Relaxed structures from a DFT study of SiMe3Cl adsorbed on Si(100)-(2×1), with one NH2 and one H on each dimer, and every NH2 on the same side of the row

They can include metastable forms and reference structures, such as a clean host or a free molecule. Learned potentials proposed many of the starting structures, and made any amorphous part.

A slab (C3ClH37N4Si57), relaxed in r2SCAN+rVV10 with the first 32 atoms held:
102
Lattice="10.8715 0 0 0 10.8715 0 0 0 32" pbc="T T F"
H 0.806 0.806 5.006
H 6.239 0.804 5
H 1.912 1.912 5.006
H 7.35 1.914 5
H 3.524 3.524 5.006
H 8.957 3.522 5
H 4.63 4.63 5.006
H 10.068 4.632 5
H 0.804 6.239 5
H 6.242 6.242 5.006
H 7.348 7.348 5.006
H 1.914 7.35 5
H 3.522 8.957 5
H 8.959 8.959 5.006
H 4.632 10.068 5
H 10.066 10.066 5.006
Si 0 0 5.928
Si 5.436 0 5.928
Si 2.718 2.718 5.928
Si 8.154 2.718 5.928
Si 0 5.436 5.928
Si 5.436 5.436 5.928
Si 2.718 8.154 5.928
Si 8.154 8.154 5.928
Si 4.077 1.359 7.287
Si 9.513 1.359 7.287
Si 1.359 4.077 7.287
Si 6.795 4.077 7.287
Si 4.077 6.795 7.287
Si 9.513 6.795 7.287
Si 1.359 9.513 7.287
Si 6.795 9.513 7.287
Si 8.131 0.025 8.644
Si 5.458 2.7 8.645
Si 10.847 2.741 8.643
Si 8.171 5.414 8.644
Si 2.696 5.459 8.645
Si 0.026 8.131 8.643
Si 5.413 8.176 8.644
Si 2.74 10.846 8.642
Si 1.356 1.355 9.915
Si 4.081 4.083 9.926
Si 6.787 6.791 9.925
Si 9.516 9.514 9.915
Si 6.795 1.364 10.081
Si 9.509 4.077 10.078
Si 1.364 6.798 10.084
Si 4.074 9.508 10.081
Si 2.722 2.709 11.225
Si 8.163 8.146 11.226
Si 0.006 10.866 11.239
Si 5.428 5.444 11.264
Si 8.155 2.72 11.485
Si 0.004 5.43 11.47
Si 2.732 8.142 11.494
Si 5.437 10.868 11.47
Si 9.584 1.278 12.725
Si 4.006 1.425 12.717
Si 1.425 3.985 12.704
Si 6.724 4.151 12.741
Si 9.451 6.866 12.716
Si 6.874 9.436 12.7
Si 1.293 9.578 12.725
Si 4.147 6.719 12.78
Si 2.21 0.511 13.934
Si 4.921 3.219 13.935
Si 7.657 5.953 13.94
Si 10.356 8.671 13.925
Si 0.488 2.208 13.962
Si 3.186 4.896 13.974
Si 5.967 7.677 13.977
Si 8.628 10.381 13.953
H 2.595 0.137 15.334
H 5.284 2.827 15.332
H 8.048 5.597 15.341
H 10.727 8.289 15.328
N 8.074 0.007 15.523
N 10.862 2.543 15.6
N 2.633 5.105 15.616
N 5.748 8.229 15.622
H 9.957 2.984 15.702
H 1.865 5.75 15.755
H 5.038 8.938 15.765
H 7.532 10.186 16.026
H 8.766 0.431 16.128
H 0.669 3.053 16.155
H 3.336 5.255 16.328
H 5.655 7.516 16.333
H 7.527 2.898 16.37
H 8.489 4.066 17.302
C 7.842 3.188 17.375
H 4.746 2.011 17.452
Cl 5.459 5.283 17.71
H 8.429 2.367 17.797
C 5.115 2.203 18.461
Si 6.387 3.554 18.466
H 5.553 1.275 18.84
H 4.264 2.46 19.095
C 6.928 3.991 20.191
H 7.636 4.822 20.18
H 7.419 3.135 20.663
H 6.078 4.278 20.811

A slab (C3ClH37N4Si57), relaxed in r2SCAN+rVV10 with the first 32 atoms held:
102
Lattice="10.8715 0 0 0 10.8715 0 0 0 32" pbc="T T F"
H 0.806 0.806 5.006
H 6.239 0.804 5
H 1.912 1.912 5.006
H 7.35 1.914 5
H 3.524 3.524 5.006
H 8.957 3.522 5
H 4.63 4.63 5.006
H 10.068 4.632 5
H 0.804 6.239 5
H 6.242 6.242 5.006
H 7.348 7.348 5.006
H 1.914 7.35 5
H 3.522 8.957 5
H 8.959 8.959 5.006
H 4.632 10.068 5
H 10.066 10.066 5.006
Si 0 0 5.928
Si 5.436 0 5.928
Si 2.718 2.718 5.928
Si 8.154 2.718 5.928
Si 0 5.436 5.928
Si 5.436 5.436 5.928
Si 2.718 8.154 5.928
Si 8.154 8.154 5.928
Si 4.077 1.359 7.287
Si 9.513 1.359 7.287
Si 1.359 4.077 7.287
Si 6.795 4.077 7.287
Si 4.077 6.795 7.287
Si 9.513 6.795 7.287
Si 1.359 9.513 7.287
Si 6.795 9.513 7.287
Si 8.133 0.024 8.644
Si 5.459 2.699 8.643
Si 10.848 2.74 8.645
Si 8.173 5.412 8.643
Si 2.696 5.46 8.643
Si 0.026 8.133 8.644
Si 5.411 8.176 8.644
Si 2.739 10.846 8.643
Si 1.357 1.355 9.919
Si 4.082 4.085 9.921
Si 6.788 6.79 9.921
Si 9.518 9.517 9.92
Si 6.797 1.362 10.079
Si 9.51 4.077 10.081
Si 1.364 6.799 10.083
Si 4.071 9.507 10.083
Si 2.729 2.711 11.222
Si 8.161 8.145 11.223
Si 5.429 5.444 11.257
Si 0.008 10.867 11.25
Si 8.157 2.716 11.486
Si 0.005 5.434 11.472
Si 2.728 8.141 11.496
Si 5.441 10.866 11.466
Si 9.595 1.291 12.738
Si 4.008 1.421 12.711
Si 1.439 3.996 12.698
Si 6.725 4.151 12.733
Si 9.444 6.863 12.718
Si 6.882 9.441 12.697
Si 1.297 9.579 12.738
Si 4.154 6.722 12.773
Si 2.21 0.52 13.929
Si 4.928 3.213 13.931
Si 7.655 5.945 13.943
Si 10.353 8.663 13.93
Si 0.498 2.249 13.963
Si 3.204 4.9 13.971
Si 5.976 7.677 13.968
Si 8.65 10.382 13.957
H 2.625 0.157 15.32
H 5.296 2.836 15.337
H 8.027 5.582 15.348
H 10.711 8.27 15.329
N 0.021 2.838 15.522
N 2.671 5.127 15.624
N 5.751 8.219 15.618
N 8.274 10.856 15.596
H 7.861 0.904 15.698
H 5.066 8.954 15.747
H 2.019 5.889 15.773
H 0.697 3.43 15.99
H 7.707 10.186 16.105
H 10.477 2.183 16.17
H 3.402 5.21 16.319
H 5.565 7.501 16.307
H 10.82 10.546 16.729
Cl 2.538 8.323 17.047
H 1.318 0.536 17.453
H 10.157 7.667 17.616
C 0.5 10.714 17.657
H 10.685 0.318 18.364
Si 1.129 9.125 18.375
C 10.654 7.859 18.569
H 0.177 6.914 18.944
H 9.9 8.216 19.275
H 2.859 10.115 19.835
C 2.036 9.411 19.974
H 2.45 8.481 20.367
H 1.361 9.827 20.727

A slab (C3ClH37N4Si57), relaxed in r2SCAN+rVV10 with the first 32 atoms held:
102
Lattice="10.8715 0 0 0 10.8715 0 0 0 32" pbc="T T F"
H 0.806 0.806 5.006
H 6.239 0.804 5
H 1.912 1.912 5.006
H 7.35 1.914 5
H 3.524 3.524 5.006
H 8.957 3.522 5
H 4.63 4.63 5.006
H 10.068 4.632 5
H 0.804 6.239 5
H 6.242 6.242 5.006
H 7.348 7.348 5.006
H 1.914 7.35 5
H 3.522 8.957 5
H 8.959 8.959 5.006
H 4.632 10.068 5
H 10.066 10.066 5.006
Si 0 0 5.928
Si 5.436 0 5.928
Si 2.718 2.718 5.928
Si 8.154 2.718 5.928
Si 0 5.436 5.928
Si 5.436 5.436 5.928
Si 2.718 8.154 5.928
Si 8.154 8.154 5.928
Si 4.077 1.359 7.287
Si 9.513 1.359 7.287
Si 1.359 4.077 7.287
Si 6.795 4.077 7.287
Si 4.077 6.795 7.287
Si 9.513 6.795 7.287
Si 1.359 9.513 7.287
Si 6.795 9.513 7.287
Si 8.131 0.022 8.642
Si 5.453 2.697 8.644
Si 10.849 2.744 8.645
Si 8.178 5.415 8.644
Si 2.694 5.458 8.645
Si 0.023 8.126 8.642
Si 5.415 8.177 8.645
Si 2.742 10.852 8.644
Si 1.365 1.368 9.92
Si 4.07 4.075 9.926
Si 6.798 6.795 9.922
Si 9.51 9.505 9.914
Si 6.793 1.36 10.076
Si 9.517 4.086 10.085
Si 1.355 6.789 10.084
Si 4.077 9.513 10.081
Si 5.441 5.43 11.234
Si 8.159 8.149 11.246
Si 0.012 10.859 11.213
Si 2.713 2.724 11.26
Si 8.155 2.72 11.468
Si 0.009 5.431 11.502
Si 2.723 8.141 11.473
Si 5.443 10.868 11.477
Si 9.598 1.283 12.68
Si 4.013 1.426 12.726
Si 6.729 4.149 12.726
Si 4.167 6.726 12.718
Si 9.443 6.867 12.744
Si 6.88 9.448 12.731
Si 1.296 9.582 12.708
Si 1.44 4.011 12.774
Si 2.209 0.508 13.919
Si 4.936 3.221 13.941
Si 7.638 5.944 13.947
Si 10.367 8.683 13.931
Si 0.474 2.206 13.954
Si 3.256 4.957 13.986
Si 5.947 7.67 13.968
Si 8.673 10.404 13.951
H 2.576 0.123 15.322
H 5.321 2.843 15.341
H 7.991 5.557 15.349
H 10.76 8.347 15.334
N 10.723 2.58 15.532
N 8.379 0.083 15.588
N 3.012 5.494 15.629
N 5.612 8.155 15.611
H 7.775 0.893 15.665
H 2.419 6.307 15.744
H 5.143 9.046 15.718
H 10.168 1.829 15.934
H 0.499 2.922 16.232
H 10.638 5.684 16.233
H 5.128 7.463 16.171
H 8.047 10.248 16.233
H 2.757 4.808 16.329
H 9.615 6.796 17.137
C 10.513 6.176 17.201
H 8.926 3.394 17.27
H 0.493 6.838 17.371
C 8.906 3.792 18.286
H 7.972 4.346 18.412
Cl 1.233 3.771 18.524
Si 10.346 4.928 18.562
H 8.905 2.959 18.992
C 10.296 5.723 20.24
H 9.412 6.361 20.329
H 0.306 6.343 20.41
H 10.251 4.973 21.032

A slab (C3ClH37N4Si57), relaxed in r2SCAN+rVV10 with the first 32 atoms held:
102
Lattice="10.8715 0 0 0 10.8715 0 0 0 32" pbc="T T F"
H 0.806 0.806 5.006
H 6.239 0.804 5
H 1.912 1.912 5.006
H 7.35 1.914 5
H 3.524 3.524 5.006
H 8.957 3.522 5
H 4.63 4.63 5.006
H 10.068 4.632 5
H 0.804 6.239 5
H 6.242 6.242 5.006
H 7.348 7.348 5.006
H 1.914 7.35 5
H 3.522 8.957 5
H 8.959 8.959 5.006
H 4.632 10.068 5
H 10.066 10.066 5.006
Si 0 0 5.928
Si 5.436 0 5.928
Si 2.718 2.718 5.928
Si 8.154 2.718 5.928
Si 0 5.436 5.928
Si 5.436 5.436 5.928
Si 2.718 8.154 5.928
Si 8.154 8.154 5.928
Si 4.077 1.359 7.287
Si 9.513 1.359 7.287
Si 1.359 4.077 7.287
Si 6.795 4.077 7.287
Si 4.077 6.795 7.287
Si 9.513 6.795 7.287
Si 1.359 9.513 7.287
Si 6.795 9.513 7.287
Si 8.131 0.023 8.644
Si 5.457 2.694 8.643
Si 10.849 2.743 8.645
Si 8.178 5.415 8.644
Si 2.694 5.458 8.643
Si 0.021 8.13 8.643
Si 5.414 8.177 8.644
Si 2.742 10.851 8.643
Si 1.362 1.364 9.92
Si 4.074 4.073 9.918
Si 6.799 6.798 9.921
Si 9.511 9.511 9.92
Si 6.794 1.359 10.081
Si 9.515 4.081 10.084
Si 1.355 6.791 10.081
Si 4.078 9.514 10.081
Si 2.718 2.72 11.248
Si 5.441 5.428 11.227
Si 8.158 8.152 11.247
Si 0.007 10.868 11.228
Si 8.16 2.712 11.476
Si 0.007 5.43 11.492
Si 2.721 8.146 11.472
Si 5.443 10.866 11.483
Si 9.61 1.296 12.714
Si 4.009 1.427 12.727
Si 6.727 4.145 12.718
Si 4.166 6.725 12.708
Si 9.447 6.867 12.737
Si 6.885 9.451 12.74
Si 1.291 9.581 12.714
Si 1.449 4.013 12.75
Si 2.209 0.501 13.931
Si 4.933 3.224 13.936
Si 7.638 5.945 13.931
Si 10.369 8.671 13.941
Si 0.516 2.227 13.978
Si 3.252 4.958 13.974
Si 5.939 7.668 13.959
Si 8.681 10.402 13.967
H 2.587 0.115 15.33
H 5.317 2.851 15.337
H 8.009 5.557 15.328
H 10.772 8.308 15.334
N 8.38 0.071 15.601
N 0.19 2.669 15.623
N 2.986 5.472 15.622
N 5.566 8.13 15.602
H 7.886 0.951 15.686
H 2.386 6.28 15.737
H 5.133 9.037 15.717
H 10.698 3.593 15.815
H 5.031 7.444 16.124
H 10.579 1.984 16.191
H 7.965 10.267 16.231
H 2.662 4.753 16.259
H 8.122 7.915 16.726
Cl 10.742 5.782 17.237
H 7.471 5.022 17.546
H 9.424 8.806 17.544
C 8.603 8.102 17.689
H 7.858 8.569 18.341
C 7.885 5.223 18.535
Si 9.208 6.525 18.455
H 8.277 4.288 18.94
H 7.067 5.555 19.181
C 9.972 6.826 20.124
H 10.779 7.557 20.059
H 10.381 5.906 20.543
H 9.223 7.212 20.821

A slab (H28N4Si56), relaxed in r2SCAN+rVV10 with the first 32 atoms held:
88
Lattice="10.8715 0 0 0 10.8715 0 0 0 28" pbc="T T F"
H 0.806 0.806 5.006
H 6.239 0.804 5
H 1.912 1.912 5.006
H 7.35 1.914 5
H 3.524 3.524 5.006
H 8.957 3.522 5
H 4.63 4.63 5.006
H 10.068 4.632 5
H 0.804 6.239 5
H 6.242 6.242 5.006
H 7.348 7.348 5.006
H 1.914 7.35 5
H 3.522 8.957 5
H 8.959 8.959 5.006
H 4.632 10.068 5
H 10.066 10.066 5.006
Si 0 0 5.928
Si 5.436 0 5.928
Si 2.718 2.718 5.928
Si 8.154 2.718 5.928
Si 0 5.436 5.928
Si 5.436 5.436 5.928
Si 2.718 8.154 5.928
Si 8.154 8.154 5.928
Si 4.077 1.359 7.287
Si 9.513 1.359 7.287
Si 1.359 4.077 7.287
Si 6.795 4.077 7.287
Si 4.077 6.795 7.287
Si 9.513 6.795 7.287
Si 1.359 9.513 7.287
Si 6.795 9.513 7.287
Si 8.131 0.024 8.644
Si 5.457 2.699 8.644
Si 10.848 2.74 8.643
Si 8.174 5.414 8.644
Si 2.696 5.459 8.645
Si 0.026 8.13 8.642
Si 5.413 8.177 8.644
Si 2.741 10.847 8.643
Si 1.36 1.357 9.917
Si 4.078 4.081 9.925
Si 6.79 6.793 9.923
Si 9.516 9.511 9.915
Si 6.792 1.362 10.081
Si 9.511 4.078 10.079
Si 1.363 6.798 10.084
Si 4.075 9.51 10.082
Si 2.722 2.711 11.235
Si 8.163 8.146 11.231
Si 0.008 10.863 11.235
Si 5.431 5.441 11.253
Si 8.155 2.717 11.479
Si 0.007 5.429 11.475
Si 2.731 8.145 11.49
Si 5.436 10.869 11.477
Si 9.585 1.275 12.714
Si 4.005 1.426 12.729
Si 1.425 3.987 12.718
Si 6.723 4.147 12.73
Si 9.453 6.864 12.721
Si 6.877 9.439 12.709
Si 1.293 9.579 12.725
Si 4.151 6.718 12.762
Si 2.205 0.51 13.94
Si 4.931 3.219 13.943
Si 7.654 5.944 13.935
Si 10.359 8.67 13.928
Si 0.479 2.204 13.964
Si 3.202 4.902 13.969
Si 5.966 7.669 13.968
Si 8.636 10.385 13.959
H 2.583 0.132 15.34
H 5.298 2.853 15.348
H 8.027 5.572 15.34
H 10.737 8.287 15.328
N 8.102 0.036 15.522
N 10.819 2.52 15.596
N 2.686 5.143 15.622
N 5.728 8.208 15.616
H 9.94 3.018 15.677
H 1.931 5.8 15.772
H 5.058 8.954 15.753
H 8.78 0.51 16.104
H 7.567 10.238 16.061
H 0.63 2.967 16.197
H 3.403 5.297 16.317
H 5.581 7.498 16.321
